Relaxed structures from a DFT study of the Pd3Si-terminated Fe2P-type Pd2Si(0001) / 2.8 O atoms per nm² / Pd3Si2-terminated Fe2P-type Pd2Si(0001) junction

They can include metastable forms and reference structures, such as a clean host or a free molecule. Learned potentials proposed many of the starting structures, and made any amorphous part.

The stack (O3Pd122Si61), relaxed in r2SCAN under constraints:
186
Lattice="11.2092 0 0 -5.6046 9.7074 0 0 0 37" pbc="T T F"
Si 7.473 0 6.5
Pd 1.868 0.689 6.5
Pd 5.267 1.274 6.5
Pd 9.679 1.274 6.5
Si 1.868 3.236 6.5
Pd 7.473 3.925 6.5
Pd -0.338 4.509 6.5
Pd 4.074 4.509 6.5
Si -3.736 6.472 6.5
Pd 1.868 7.16 6.5
Pd -1.531 7.745 6.5
Pd 5.267 7.745 6.5
Si 0 0 8.251
Si 3.736 0 8.251
Pd 7.473 1.713 8.251
Pd 0.385 2.379 8.251
Pd 3.352 2.379 8.251
Si -1.868 3.236 8.251
Si 5.605 3.236 8.251
Pd 1.868 4.949 8.251
Pd -2.253 5.615 8.251
Pd 5.989 5.615 8.251
Si 0 6.472 8.251
Si 3.736 6.472 8.251
Pd -3.736 8.185 8.251
Pd 0.385 8.851 8.251
Pd 3.352 8.851 8.251
Si 7.473 0 10.001
Pd 1.868 0.689 10.001
Pd 5.267 1.274 10.001
Pd 9.679 1.274 10.001
Si 1.868 3.236 10.001
Pd 7.473 3.925 10.001
Pd -0.338 4.509 10.001
Pd 4.074 4.509 10.001
Si -3.736 6.472 10.001
Pd 1.868 7.16 10.001
Pd -1.531 7.745 10.001
Pd 5.267 7.745 10.001
Pd 7.49 1.686 11.737
Si -1.866 3.236 11.713
Pd 1.838 4.955 11.712
Pd -2.257 5.618 11.718
Pd 6.006 5.583 11.742
Si -0.02 6.483 11.704
Si 3.742 6.474 11.677
Pd 0.399 8.85 11.704
Si 3.741 0.023 11.829
Pd 0.379 2.375 11.776
Pd 3.332 2.433 11.782
Pd -3.733 8.205 11.783
Pd 3.348 8.829 11.825
Si 5.602 9.7 11.822
Si 5.615 3.212 11.887
Pd 5.245 1.233 13.406
Pd 7.601 3.883 13.431
Pd -1.451 7.682 13.428
Pd -0.298 4.563 13.505
Pd 3.972 4.784 13.459
Si 7.45 6.455 13.494
Pd 5.272 7.661 13.543
Si 1.761 9.705 13.528
Pd 1.898 0.727 13.56
Pd 9.638 1.311 13.553
Si 1.827 3.307 13.561
Pd 1.645 7.125 13.575
Pd 3.568 2.52 14.983
Pd -2.276 5.641 15.13
Si 11.175 0.012 15.156
Si -1.817 3.207 15.195
Pd 3.284 8.813 15.154
Pd 7.363 1.73 15.281
Pd 0.426 2.382 15.336
Pd 5.936 5.478 15.323
Si 3.693 6.433 15.278
Si 0.012 6.458 15.303
Pd -3.734 8.244 15.263
Pd 0.227 8.983 15.342
Pd 1.902 4.856 15.422
Si 3.586 0.137 15.722
Si 5.65 3.222 16.012
Pd 9.699 1.137 16.914
Pd 7.801 3.92 16.908
Pd -1.515 7.603 16.917
Pd 5.221 7.72 16.923
Si 7.444 0 16.967
Pd -0.427 4.511 16.967
Si 7.46 6.476 16.954
Pd 1.828 7.163 16.953
O 3.122 1.058 17.05
O 4.893 2.957 17.473
Si 3.307 2.563 17.749
Pd 2.046 4.624 18.297
Si 3.708 6.387 18.523
Pd 7.408 1.723 18.619
Pd 0.372 2.344 18.582
Pd 5.96 5.487 18.571
Si -0.009 6.464 18.588
Pd -3.742 8.231 18.625
Pd 0.302 8.893 18.606
Si 5.543 9.675 18.632
Si 9.338 3.221 18.725
Pd -2.301 5.638 18.727
Pd 3.302 8.785 18.715
O 3.339 2.119 19.367
Si 2.097 3.099 20.185
Si 7.349 0.007 20.316
Pd -0.194 4.619 20.269
Si 7.395 6.464 20.328
Pd 1.75 6.998 20.255
Pd 9.655 1.251 20.364
Pd 7.516 3.887 20.414
Pd 3.943 4.791 20.416
Pd 5.243 7.645 20.37
Pd -1.544 7.733 20.413
Pd 1.564 0.593 20.472
Pd 5.181 1.24 20.497
Si 5.586 3.205 21.996
Pd 3.277 8.795 22.032
Si -1.906 9.647 22.032
Pd 7.454 1.674 22.113
Pd 0.36 2.434 22.065
Si 9.32 3.221 22.079
Pd -2.256 5.588 22.106
Pd 5.985 5.559 22.137
Si -0.013 6.424 22.082
Pd -3.771 8.123 22.136
Pd 0.378 8.791 22.11
Si 5.534 9.679 22.114
Pd 3.31 2.362 22.213
Pd 1.843 4.887 22.152
Si 3.711 6.444 22.189
Pd 9.67 1.217 23.828
Pd 5.221 7.723 23.846
Si 1.845 9.67 23.847
Pd 1.771 0.646 23.851
Pd 5.24 1.237 23.866
Si 1.801 3.205 23.869
Pd 7.463 3.879 23.866
Pd -0.376 4.487 23.883
Pd 4.056 4.495 23.893
Si 7.464 6.425 23.859
Pd 1.851 7.128 23.87
Pd -1.555 7.732 23.863
Pd 7.444 1.681 25.609
Pd 0.356 2.347 25.609
Pd 3.323 2.347 25.609
Si 5.576 3.204 25.609
Si 9.312 3.204 25.609
Pd 1.84 4.917 25.609
Pd -2.282 5.583 25.609
Pd 5.961 5.583 25.609
Si -0.029 6.439 25.609
Si 3.708 6.439 25.609
Pd -3.765 8.152 25.609
Pd 0.356 8.819 25.609
Pd 3.323 8.819 25.609
Si -1.897 9.675 25.609
Si 5.576 9.675 25.609
Pd 1.839 0.657 27.359
Pd 5.238 1.241 27.359
Pd 9.65 1.241 27.359
Si 1.839 3.204 27.359
Pd 7.444 3.892 27.359
Pd -0.366 4.477 27.359
Pd 4.045 4.477 27.359
Si 7.444 6.439 27.359
Pd 1.84 7.128 27.359
Pd -1.559 7.713 27.359
Pd 5.238 7.713 27.359
Si 1.84 9.675 27.359
Pd 7.444 1.681 29.11
Pd 0.356 2.347 29.11
Pd 3.323 2.347 29.11
Si 5.576 3.204 29.11
Si 9.312 3.204 29.11
Pd 1.84 4.917 29.11
Pd -2.282 5.583 29.11
Pd 5.961 5.583 29.11
Si -0.029 6.439 29.11
Si 3.708 6.439 29.11
Pd -3.765 8.152 29.11
Pd 0.356 8.819 29.11
Pd 3.323 8.819 29.11
Si -1.897 9.675 29.11
Si 5.576 9.675 29.11

One of the parted halves (O3Pd63Si30), relaxed in r2SCAN with the first 39 atoms held:
96
Lattice="11.2092 0 0 -5.6046 9.7074 0 0 0 37" pbc="T T F"
Si 7.473 0 6.5
Pd 1.868 0.689 6.5
Pd 5.267 1.274 6.5
Pd 9.679 1.274 6.5
Si 1.868 3.236 6.5
Pd 7.473 3.925 6.5
Pd -0.338 4.509 6.5
Pd 4.074 4.509 6.5
Si -3.736 6.472 6.5
Pd 1.868 7.16 6.5
Pd -1.531 7.745 6.5
Pd 5.267 7.745 6.5
Si 0 0 8.251
Si 3.736 0 8.251
Pd 7.473 1.713 8.251
Pd 0.385 2.379 8.251
Pd 3.352 2.379 8.251
Si -1.868 3.236 8.251
Si 5.605 3.236 8.251
Pd 1.868 4.949 8.251
Pd -2.253 5.615 8.251
Pd 5.989 5.615 8.251
Si 0 6.472 8.251
Si 3.736 6.472 8.251
Pd -3.736 8.185 8.251
Pd 0.385 8.851 8.251
Pd 3.352 8.851 8.251
Si 7.473 0 10.001
Pd 1.868 0.689 10.001
Pd 5.267 1.274 10.001
Pd 9.679 1.274 10.001
Si 1.868 3.236 10.001
Pd 7.473 3.925 10.001
Pd -0.338 4.509 10.001
Pd 4.074 4.509 10.001
Si -3.736 6.472 10.001
Pd 1.868 7.16 10.001
Pd -1.531 7.745 10.001
Pd 5.267 7.745 10.001
Pd 0.356 2.428 11.744
Si 5.604 3.233 11.667
Pd 5.96 5.665 11.745
Si 0 6.468 11.668
Pd 0.356 8.9 11.745
Si 5.603 9.704 11.667
Pd 7.533 1.708 11.753
Pd 3.316 2.334 11.751
Pd 1.929 4.943 11.754
Pd -2.288 5.57 11.75
Pd -3.676 8.179 11.753
Pd 3.316 8.805 11.751
Si 3.735 0.003 12.009
Si -1.869 3.239 12.01
Si 3.735 6.475 12.006
Pd 1.665 0.675 13.477
Pd 9.774 1.114 13.473
Pd 5.355 1.452 13.471
Si 1.859 3.226 13.518
Pd 7.271 3.911 13.477
Pd 4.17 4.349 13.476
Pd -0.251 4.687 13.472
Si 7.466 6.465 13.518
Pd 1.666 7.146 13.48
Pd -1.435 7.585 13.473
Pd 5.354 7.923 13.474
Si 1.858 9.7 13.518
Pd 0.284 2.485 15.248
Pd 5.893 5.72 15.246
Pd 0.283 8.958 15.248
Pd 7.612 1.694 15.268
Pd 3.295 2.271 15.263
Si 5.611 3.222 15.286
Pd 2.005 4.926 15.267
Pd -2.31 5.508 15.263
Si 0.004 6.458 15.286
Pd -3.596 8.166 15.268
Pd 3.293 8.747 15.261
Si -5.598 9.696 15.286
Si 3.716 6.456 15.943
Si 9.32 3.22 15.963
Si -1.889 9.691 15.97
Pd 1.636 0.732 16.915
Pd 5.406 1.403 16.929
Pd 7.241 3.967 16.913
Pd -0.2 4.639 16.929
Pd 1.639 7.201 16.908
Pd 5.403 7.873 16.923
Pd 9.858 1.094 16.964
Pd 4.253 4.332 16.958
Pd -1.351 7.564 16.964
Si 1.811 3.207 17.123
Si 7.413 6.441 17.122
Si 1.812 9.676 17.12
O 8.326 0.326 18.359
O 2.725 3.564 18.358
O -2.881 6.795 18.359

One of the parted halves (O3Pd63Si31), relaxed in r2SCAN with the first 39 atoms held:
97
Lattice="11.2092 0 0 -5.6046 9.7074 0 0 0 37" pbc="T T F"
Si 7.473 0 6.5
Pd 1.868 0.689 6.5
Pd 5.267 1.274 6.5
Pd 9.679 1.274 6.5
Si 1.868 3.236 6.5
Pd 7.473 3.925 6.5
Pd -0.338 4.509 6.5
Pd 4.074 4.509 6.5
Si -3.736 6.472 6.5
Pd 1.868 7.16 6.5
Pd -1.531 7.745 6.5
Pd 5.267 7.745 6.5
Si 0 0 8.251
Si 3.736 0 8.251
Pd 7.473 1.713 8.251
Pd 0.385 2.379 8.251
Pd 3.352 2.379 8.251
Si -1.868 3.236 8.251
Si 5.605 3.236 8.251
Pd 1.868 4.949 8.251
Pd -2.253 5.615 8.251
Pd 5.989 5.615 8.251
Si 0 6.472 8.251
Si 3.736 6.472 8.251
Pd -3.736 8.185 8.251
Pd 0.385 8.851 8.251
Pd 3.352 8.851 8.251
Si 7.473 0 10.001
Pd 1.868 0.689 10.001
Pd 5.267 1.274 10.001
Pd 9.679 1.274 10.001
Si 1.868 3.236 10.001
Pd 7.473 3.925 10.001
Pd -0.338 4.509 10.001
Pd 4.074 4.509 10.001
Si -3.736 6.472 10.001
Pd 1.868 7.16 10.001
Pd -1.531 7.745 10.001
Pd 5.267 7.745 10.001
Si 11.203 0.003 11.746
Pd 7.465 1.697 11.743
Pd 3.334 2.402 11.735
Si -1.835 3.204 11.737
Pd -2.23 5.581 11.677
Si 0.012 6.467 11.719
Pd 0.367 8.901 11.747
Si 3.746 0.045 11.819
Pd 0.423 2.346 11.779
Si 5.6 3.228 11.758
Pd 1.867 4.934 11.779
Pd 5.964 5.594 11.771
Si 3.713 6.472 11.809
Pd -3.698 8.232 11.754
Pd 3.316 8.865 11.802
Pd 7.596 3.878 13.434
Si -3.637 6.461 13.387
Pd -1.411 7.611 13.414
Pd 5.3 7.815 13.393
Si 7.37 0.048 13.515
Pd -0.365 4.407 13.508
Pd 1.688 7.128 13.527
Pd 2.047 0.775 13.599
Pd 9.652 1.401 13.554
Pd 5.251 1.453 13.567
Si 1.87 3.226 13.624
Pd 4.038 4.406 13.552
Pd 6.035 5.653 14.992
Pd -3.696 8.16 15.083
Pd 3.323 8.845 15.083
Pd -2.264 5.621 15.192
Si 3.681 6.476 15.2
Pd 0.274 8.886 15.24
Si 5.59 9.661 15.204
Pd 7.438 1.723 15.307
Pd 0.401 2.352 15.391
Si 9.304 3.214 15.409
Si 5.594 3.266 15.365
Pd 1.852 4.91 15.367
Si 0.002 6.486 15.443
Si 3.666 0.028 15.642
Pd 3.35 2.408 15.641
Pd 5.278 7.67 16.742
Pd 7.387 4.072 16.85
Pd 1.921 7.26 16.842
Pd 9.598 1.061 16.919
Pd -0.505 4.499 16.907
Pd 4.349 4.791 16.881
Si 7.373 6.488 16.924
Pd -1.672 7.656 16.906
Pd 1.646 0.379 16.961
Si 1.886 9.645 16.983
Pd 5.385 1.047 17.113
Si 0.662 2.728 17.884
Si 3.494 2.958 18.032
O -0.022 1.403 18.441
O 2.023 3.095 18.733
O 4.57 2.121 18.811

One of the parted halves (Pd63Si32), relaxed in r2SCAN with the first 42 atoms held:
95
Lattice="11.2092 0 0 -5.6046 9.7074 0 0 0 37" pbc="T T F"
Pd 7.377 1.677 26.114
Pd 0.289 2.343 26.114
Pd 3.256 2.343 26.114
Si 5.509 3.2 26.114
Si 9.245 3.2 26.114
Pd 1.772 4.913 26.114
Pd -2.349 5.579 26.114
Pd 5.893 5.579 26.114
Si -0.096 6.435 26.114
Si 3.64 6.435 26.114
Pd -3.832 8.149 26.114
Pd 0.289 8.815 26.114
Pd 3.256 8.815 26.114
Si -1.964 9.671 26.114
Si 5.509 9.671 26.114
Pd 1.772 0.653 27.865
Pd 5.171 1.237 27.865
Pd 9.583 1.237 27.865
Si 1.772 3.2 27.865
Pd 7.377 3.888 27.865
Pd -0.433 4.473 27.865
Pd 3.978 4.473 27.865
Si 7.377 6.435 27.865
Pd 1.772 7.124 27.865
Pd -1.627 7.709 27.865
Pd 5.171 7.709 27.865
Si 1.772 9.671 27.865
Pd 7.377 1.677 29.616
Pd 0.289 2.343 29.616
Pd 3.256 2.343 29.616
Si 5.509 3.2 29.616
Si 9.245 3.2 29.616
Pd 1.772 4.913 29.616
Pd -2.349 5.579 29.616
Pd 5.893 5.579 29.616
Si -0.096 6.435 29.616
Si 3.64 6.435 29.616
Pd -3.832 8.149 29.616
Pd 0.289 8.815 29.616
Pd 3.256 8.815 29.616
Si -1.964 9.671 29.616
Si 5.509 9.671 29.616
Pd 7.387 1.673 19.101
Pd 0.161 2.302 19.149
Pd 3.237 2.333 19.1
Pd 5.894 5.593 19.101
Pd 1.786 5 19.192
Pd -2.28 5.523 19.192
Pd -3.804 8.276 19.154
Pd 3.351 8.724 19.154
Pd 0.203 8.783 19.193
Si 5.506 9.669 19.428
Si 3.684 0.074 19.479
Si 9.126 3.184 19.468
Si 3.714 6.339 19.47
Si -0.096 6.434 19.567
Si 7.368 0.007 20.744
Si 1.81 3.185 20.745
Si 7.344 6.407 20.747
Pd 5.228 1.368 20.843
Pd 7.237 3.875 20.845
Pd 4.062 4.354 20.84
Pd 1.762 0.696 20.885
Pd 9.545 1.216 20.883
Pd -0.412 4.406 20.879
Pd 1.816 7.176 20.878
Pd -1.694 7.719 20.879
Pd 5.208 7.688 20.884
Pd 7.387 1.662 22.626
Pd 0.287 2.343 22.616
Pd 3.234 2.341 22.625
Si 5.507 3.199 22.603
Pd 1.787 4.904 22.573
Pd -2.365 5.573 22.574
Pd 5.899 5.594 22.626
Si -0.096 6.434 22.62
Pd -3.831 8.15 22.614
Pd 0.289 8.831 22.573
Pd 3.255 8.814 22.611
Si -1.95 9.69 22.648
Si 9.222 3.203 22.652
Si 3.65 6.414 22.65
Si 5.509 9.67 22.695
Pd 1.773 0.655 24.38
Pd 5.175 1.249 24.367
Pd 9.58 1.233 24.379
Si 1.764 3.212 24.356
Pd 7.368 3.888 24.368
Pd -0.433 4.489 24.359
Pd 3.983 4.462 24.366
Si 7.388 6.435 24.356
Pd 1.765 7.118 24.359
Pd -1.616 7.702 24.358
Pd 5.173 7.711 24.379
Si 1.764 9.66 24.355

One of the parted halves (O2Pd63Si30), relaxed in r2SCAN with the first 39 atoms held:
95
Lattice="11.2092 0 0 -5.6046 9.7074 0 0 0 37" pbc="T T F"
Si 7.473 0 6.5
Pd 1.868 0.689 6.5
Pd 5.267 1.274 6.5
Pd 9.679 1.274 6.5
Si 1.868 3.236 6.5
Pd 7.473 3.925 6.5
Pd -0.338 4.509 6.5
Pd 4.074 4.509 6.5
Si -3.736 6.472 6.5
Pd 1.868 7.16 6.5
Pd -1.531 7.745 6.5
Pd 5.267 7.745 6.5
Si 0 0 8.251
Si 3.736 0 8.251
Pd 7.473 1.713 8.251
Pd 0.385 2.379 8.251
Pd 3.352 2.379 8.251
Si -1.868 3.236 8.251
Si 5.605 3.236 8.251
Pd 1.868 4.949 8.251
Pd -2.253 5.615 8.251
Pd 5.989 5.615 8.251
Si 0 6.472 8.251
Si 3.736 6.472 8.251
Pd -3.736 8.185 8.251
Pd 0.385 8.851 8.251
Pd 3.352 8.851 8.251
Si 7.473 0 10.001
Pd 1.868 0.689 10.001
Pd 5.267 1.274 10.001
Pd 9.679 1.274 10.001
Si 1.868 3.236 10.001
Pd 7.473 3.925 10.001
Pd -0.338 4.509 10.001
Pd 4.074 4.509 10.001
Si -3.736 6.472 10.001
Pd 1.868 7.16 10.001
Pd -1.531 7.745 10.001
Pd 5.267 7.745 10.001
Pd 7.536 1.716 11.739
Pd 0.353 2.428 11.745
Si 5.607 3.236 11.675
Pd 5.967 5.666 11.749
Si -0.002 6.469 11.675
Pd 3.319 8.801 11.738
Pd 0.353 8.896 11.736
Si 5.602 9.701 11.67
Pd 3.319 2.335 11.756
Pd 1.926 4.943 11.756
Pd -2.287 5.571 11.757
Pd -3.678 8.177 11.76
Si 3.735 0.003 11.977
Si 3.738 6.473 11.973
Si -1.869 3.239 12.055
Pd 9.767 1.1 13.45
Si 7.47 0.005 13.508
Pd 1.653 0.663 13.492
Pd 5.379 1.427 13.454
Si 1.845 3.218 13.508
Pd 7.276 3.915 13.484
Pd 4.181 4.354 13.483
Pd -0.26 4.693 13.482
Si -3.732 6.462 13.537
Pd 1.681 7.17 13.459
Pd -1.443 7.593 13.497
Pd 5.351 7.911 13.483
Pd 3.324 2.229 15.183
Pd 0.239 2.47 15.22
Pd 1.98 4.972 15.188
Pd 7.628 1.706 15.288
Si 5.613 3.206 15.288
Pd -2.298 5.496 15.313
Pd 5.908 5.713 15.265
Si -0.006 6.47 15.295
Pd -3.61 8.168 15.293
Pd 3.295 8.775 15.259
Pd 0.327 8.946 15.264
Si -5.586 9.697 15.317
Si 3.717 6.485 15.839
Si -1.857 9.662 15.872
Si 9.318 3.231 16.069
Pd 1.719 0.799 16.91
Pd 5.377 1.405 16.921
Si 1.883 3.221 16.919
Pd 7.197 3.967 16.941
Pd 4.064 4.292 16.878
Pd -0.11 4.618 16.947
Pd 1.67 7.174 16.913
Pd 5.381 7.857 16.926
Pd 9.869 1.08 16.99
Pd -1.345 7.579 16.973
Si 7.395 6.44 17.147
Si 1.817 9.684 17.113
O 8.307 0.301 18.379
O -2.883 6.825 18.364

One of the parted halves (OPd63Si33), relaxed in r2SCAN with the first 42 atoms held:
97
Lattice="11.2092 0 0 -5.6046 9.7074 0 0 0 37" pbc="T T F"
Pd 7.377 1.677 26.114
Pd 0.289 2.343 26.114
Pd 3.256 2.343 26.114
Si 5.509 3.2 26.114
Si 9.245 3.2 26.114
Pd 1.772 4.913 26.114
Pd -2.349 5.579 26.114
Pd 5.893 5.579 26.114
Si -0.096 6.435 26.114
Si 3.64 6.435 26.114
Pd -3.832 8.149 26.114
Pd 0.289 8.815 26.114
Pd 3.256 8.815 26.114
Si -1.964 9.671 26.114
Si 5.509 9.671 26.114
Pd 1.772 0.653 27.865
Pd 5.171 1.237 27.865
Pd 9.583 1.237 27.865
Si 1.772 3.2 27.865
Pd 7.377 3.888 27.865
Pd -0.433 4.473 27.865
Pd 3.978 4.473 27.865
Si 7.377 6.435 27.865
Pd 1.772 7.124 27.865
Pd -1.627 7.709 27.865
Pd 5.171 7.709 27.865
Si 1.772 9.671 27.865
Pd 7.377 1.677 29.616
Pd 0.289 2.343 29.616
Pd 3.256 2.343 29.616
Si 5.509 3.2 29.616
Si 9.245 3.2 29.616
Pd 1.772 4.913 29.616
Pd -2.349 5.579 29.616
Pd 5.893 5.579 29.616
Si -0.096 6.435 29.616
Si 3.64 6.435 29.616
Pd -3.832 8.149 29.616
Pd 0.289 8.815 29.616
Pd 3.256 8.815 29.616
Si -1.964 9.671 29.616
Si 5.509 9.671 29.616
O 4.314 6.193 17.604
Pd 1.672 4.92 19.041
Pd 6.044 5.487 18.974
Si 3.631 6.42 19.005
Pd 7.368 1.79 19.126
Pd -2.235 5.526 19.132
Pd 3.288 8.884 19.068
Pd 0.207 2.274 19.161
Pd 3.341 2.322 19.202
Pd -3.831 8.24 19.219
Pd 0.219 8.774 19.201
Si 9.25 3.198 19.417
Si 5.485 3.28 19.477
Si -0.055 6.443 19.519
Si 5.481 9.604 19.57
Si -1.956 9.685 19.551
Si 1.781 3.254 20.75
Si 7.346 6.387 20.744
Pd 1.948 7.105 20.742
Pd 5.054 7.492 20.745
Si 1.808 9.678 20.749
Pd 3.901 4.667 20.754
Pd 1.758 0.721 20.893
Pd 5.248 1.261 20.883
Pd 9.541 1.258 20.895
Pd 7.381 3.914 20.882
Pd -0.42 4.44 20.897
Pd -1.666 7.653 20.882
Pd -3.886 8.137 22.542
Pd 0.323 8.776 22.538
Pd 7.384 1.666 22.631
Pd 0.3 2.357 22.623
Pd 3.273 2.395 22.561
Pd 1.767 4.919 22.606
Pd -2.365 5.582 22.619
Pd 5.903 5.565 22.614
Pd 3.262 8.816 22.587
Si -1.965 9.674 22.605
Si 5.52 3.201 22.698
Si 9.243 3.205 22.718
Si -0.097 6.423 22.674
Si 3.647 6.432 22.682
Si 5.501 9.684 22.686
Pd 1.809 0.648 24.342
Pd 5.146 1.195 24.343
Pd -1.642 7.745 24.336
Si 1.759 9.653 24.348
Pd 9.584 1.221 24.374
Si 1.787 3.197 24.353
Pd 7.374 3.893 24.382
Pd -0.427 4.483 24.378
Pd 3.973 4.48 24.372
Si 7.374 6.459 24.352
Pd 1.782 7.128 24.368
Pd 5.168 7.708 24.364

One of the parted halves (O3Pd63Si30), relaxed in r2SCAN with the first 39 atoms held:
96
Lattice="11.2092 0 0 -5.6046 9.7074 0 0 0 37" pbc="T T F"
Si 7.473 0 6.5
Pd 1.868 0.689 6.5
Pd 5.267 1.274 6.5
Pd 9.679 1.274 6.5
Si 1.868 3.236 6.5
Pd 7.473 3.925 6.5
Pd -0.338 4.509 6.5
Pd 4.074 4.509 6.5
Si -3.736 6.472 6.5
Pd 1.868 7.16 6.5
Pd -1.531 7.745 6.5
Pd 5.267 7.745 6.5
Si 0 0 8.251
Si 3.736 0 8.251
Pd 7.473 1.713 8.251
Pd 0.385 2.379 8.251
Pd 3.352 2.379 8.251
Si -1.868 3.236 8.251
Si 5.605 3.236 8.251
Pd 1.868 4.949 8.251
Pd -2.253 5.615 8.251
Pd 5.989 5.615 8.251
Si 0 6.472 8.251
Si 3.736 6.472 8.251
Pd -3.736 8.185 8.251
Pd 0.385 8.851 8.251
Pd 3.352 8.851 8.251
Si 7.473 0 10.001
Pd 1.868 0.689 10.001
Pd 5.267 1.274 10.001
Pd 9.679 1.274 10.001
Si 1.868 3.236 10.001
Pd 7.473 3.925 10.001
Pd -0.338 4.509 10.001
Pd 4.074 4.509 10.001
Si -3.736 6.472 10.001
Pd 1.868 7.16 10.001
Pd -1.531 7.745 10.001
Pd 5.267 7.745 10.001
Si 0.001 0.002 11.67
Pd 7.532 1.713 11.746
Pd 3.317 2.334 11.75
Si 5.605 3.237 11.67
Pd 1.927 4.949 11.746
Pd -2.288 5.57 11.75
Si 0 6.473 11.67
Pd -3.677 8.184 11.746
Pd 3.317 8.805 11.749
Pd 0.363 2.432 11.754
Pd 5.968 5.667 11.753
Pd 0.363 8.903 11.753
Si 3.742 0.004 11.988
Si -1.863 3.24 11.99
Si 3.742 6.475 11.989
Si 7.471 0.008 13.517
Pd 1.69 0.684 13.475
Pd 9.79 1.107 13.475
Pd 5.356 1.458 13.475
Si 1.866 3.246 13.518
Pd 7.294 3.92 13.475
Pd 4.185 4.344 13.474
Pd -0.248 4.695 13.474
Si -3.739 6.48 13.518
Pd 1.69 7.155 13.474
Pd -1.42 7.58 13.476
Pd 5.356 7.931 13.473
Pd 7.609 1.74 15.246
Pd 2.006 4.978 15.248
Pd -3.601 8.212 15.247
Pd 3.264 2.27 15.269
Pd 0.323 2.477 15.259
Si 5.59 3.235 15.287
Pd -2.34 5.504 15.269
Pd 5.927 5.714 15.26
Si -0.014 6.47 15.287
Pd 3.265 8.739 15.27
Pd 0.324 8.949 15.259
Si 5.59 9.706 15.288
Si 3.733 0.022 15.933
Si -1.872 3.258 15.937
Si 3.733 6.494 15.946
Pd 9.72 1.09 16.925
Pd 5.415 1.448 16.91
Pd 4.118 4.325 16.927
Pd -0.189 4.683 16.911
Pd -1.488 7.562 16.924
Pd 5.417 7.92 16.914
Pd 1.63 0.618 16.957
Pd 7.233 3.854 16.956
Pd 1.626 7.09 16.96
Si 7.475 0.062 17.122
Si 1.872 3.298 17.121
Si -3.735 6.535 17.122
O 1.712 2.326 18.355
O 7.321 5.559 18.354
O 1.709 8.798 18.355

One of the parted halves (Pd63Si33), relaxed in r2SCAN with the first 42 atoms held:
96
Lattice="11.2092 0 0 -5.6046 9.7074 0 0 0 37" pbc="T T F"
Pd 7.377 1.677 26.114
Pd 0.289 2.343 26.114
Pd 3.256 2.343 26.114
Si 5.509 3.2 26.114
Si 9.245 3.2 26.114
Pd 1.772 4.913 26.114
Pd -2.349 5.579 26.114
Pd 5.893 5.579 26.114
Si -0.096 6.435 26.114
Si 3.64 6.435 26.114
Pd -3.832 8.149 26.114
Pd 0.289 8.815 26.114
Pd 3.256 8.815 26.114
Si -1.964 9.671 26.114
Si 5.509 9.671 26.114
Pd 1.772 0.653 27.865
Pd 5.171 1.237 27.865
Pd 9.583 1.237 27.865
Si 1.772 3.2 27.865
Pd 7.377 3.888 27.865
Pd -0.433 4.473 27.865
Pd 3.978 4.473 27.865
Si 7.377 6.435 27.865
Pd 1.772 7.124 27.865
Pd -1.627 7.709 27.865
Pd 5.171 7.709 27.865
Si 1.772 9.671 27.865
Pd 7.377 1.677 29.616
Pd 0.289 2.343 29.616
Pd 3.256 2.343 29.616
Si 5.509 3.2 29.616
Si 9.245 3.2 29.616
Pd 1.772 4.913 29.616
Pd -2.349 5.579 29.616
Pd 5.893 5.579 29.616
Si -0.096 6.435 29.616
Si 3.64 6.435 29.616
Pd -3.832 8.149 29.616
Pd 0.289 8.815 29.616
Pd 3.256 8.815 29.616
Si -1.964 9.671 29.616
Si 5.509 9.671 29.616
Pd 7.375 1.751 19.133
Pd 0.225 2.307 19.133
Pd 3.32 2.304 19.132
Pd 1.772 4.987 19.133
Pd -2.286 5.54 19.135
Pd 5.828 5.543 19.133
Pd -3.833 8.222 19.132
Pd 0.225 8.778 19.13
Pd 3.319 8.776 19.136
Si 5.507 3.199 19.431
Si 9.244 3.199 19.435
Si -0.098 6.435 19.428
Si 3.638 6.435 19.438
Si -1.966 9.669 19.429
Si 5.507 9.672 19.432
Si 1.773 3.199 20.761
Si 7.377 6.436 20.762
Si 1.771 9.671 20.762
Pd 1.772 0.68 20.855
Pd 5.192 1.221 20.855
Pd 9.557 1.224 20.856
Pd 7.373 3.916 20.856
Pd -0.409 4.46 20.856
Pd 3.954 4.457 20.856
Pd 1.764 7.152 20.856
Pd -1.65 7.696 20.855
Pd 5.196 7.696 20.857
Pd 7.375 1.671 22.591
Pd 0.295 2.346 22.589
Pd 3.25 2.345 22.591
Pd 1.772 4.907 22.591
Pd -2.354 5.58 22.589
Pd 5.899 5.582 22.591
Pd -3.832 8.143 22.591
Pd 0.294 8.819 22.591
Pd 3.25 8.816 22.59
Si 5.507 3.199 22.686
Si 9.243 3.198 22.686
Si -0.097 6.435 22.687
Si 3.639 6.434 22.687
Si -1.965 9.67 22.689
Si 5.507 9.67 22.685
Pd 1.77 0.655 24.36
Pd 5.17 1.235 24.36
Pd 9.581 1.235 24.358
Si 1.772 3.2 24.353
Pd 7.375 3.891 24.359
Pd -0.434 4.47 24.359
Pd 3.977 4.47 24.359
Si 7.377 6.435 24.353
Pd 1.77 7.127 24.36
Pd -1.628 7.705 24.359
Pd 5.17 7.706 24.359
Si 1.773 9.672 24.353
